Relaxed structures: Ge2P2Te

A second layer was laid on a sheet of Ge2P2Te, in different stackings. The atoms and the in-plane lattice relaxed, and the threefold axis kept the layers from sliding.

A sheet of Ge2P2Te, relaxed in PBE+D3(BJ) (Quantum ESPRESSO):
5
Lattice="3.6066 0 0 -1.8033 3.1234 0 0 0 20.7812" pbc="T T F"
P 0 2.082 6.537
Ge 0 0 7.598
Te 0 0 10.391
Ge 0 0 13.183
P 1.803 1.041 14.244

A sheet of Ge2P2Te, two layers, parallel, P over Ge, relaxed in PBE+D3(BJ) (Quantum ESPRESSO):
10
Lattice="3.5967 0 0 -1.7984 3.1149 0 0 0 31.3364" pbc="T T F"
P 0 0 6.561
Ge 1.798 1.038 7.628
Te 1.798 1.038 10.413
Ge 1.798 1.038 13.232
P 0 2.077 14.31
P 1.798 1.038 17.026
Ge 0 2.077 18.104
Te 0 2.077 20.924
Ge 0 2.077 23.708
P 0 0 24.776

A sheet of Ge2P2Te, two layers, parallel, P over P, relaxed in PBE+D3(BJ) (Quantum ESPRESSO):
10
Lattice="3.5975 0 0 -1.7988 3.1156 0 0 0 32.0364" pbc="T T F"
P 0 0 6.518
Ge 1.799 1.039 7.598
Te 1.799 1.039 10.214
Ge 1.799 1.039 13.727
P 0 2.077 14.918
P 0 2.077 17.119
Ge 0 0 18.309
Te 0 0 21.823
Ge 0 0 24.438
P 1.799 1.039 25.518

A sheet of Ge2P2Te, two layers, turned 180°, P over P, relaxed in PBE+D3(BJ) (Quantum ESPRESSO):
10
Lattice="3.6031 0 0 -1.8016 3.1204 0 0 0 32.0364" pbc="T T F"
P 0 0 6.512
Ge 1.802 1.04 7.59
Te 1.802 1.04 10.201
Ge 1.802 1.04 13.722
P 0 2.08 14.907
P 0 2.08 17.129
Ge 1.802 1.04 18.314
Te 1.802 1.04 21.835
Ge 1.802 1.04 24.447
P 0 0 25.524

A sheet of Ge2P2Te, two layers, turned 180°, P over a deeper P, relaxed in PBE+D3(BJ) (Quantum ESPRESSO):
10
Lattice="3.596 0 0 -1.798 3.1143 0 0 0 31.3364" pbc="T T F"
P 0 0 6.621
Ge 1.798 1.038 7.689
Te 1.798 1.038 10.468
Ge 1.798 1.038 13.296
P 0 2.076 14.369
P 0 0 16.96
Ge 0 2.076 18.045
Te 0 2.076 20.865
Ge 0 2.076 23.651
P 1.798 1.038 24.719
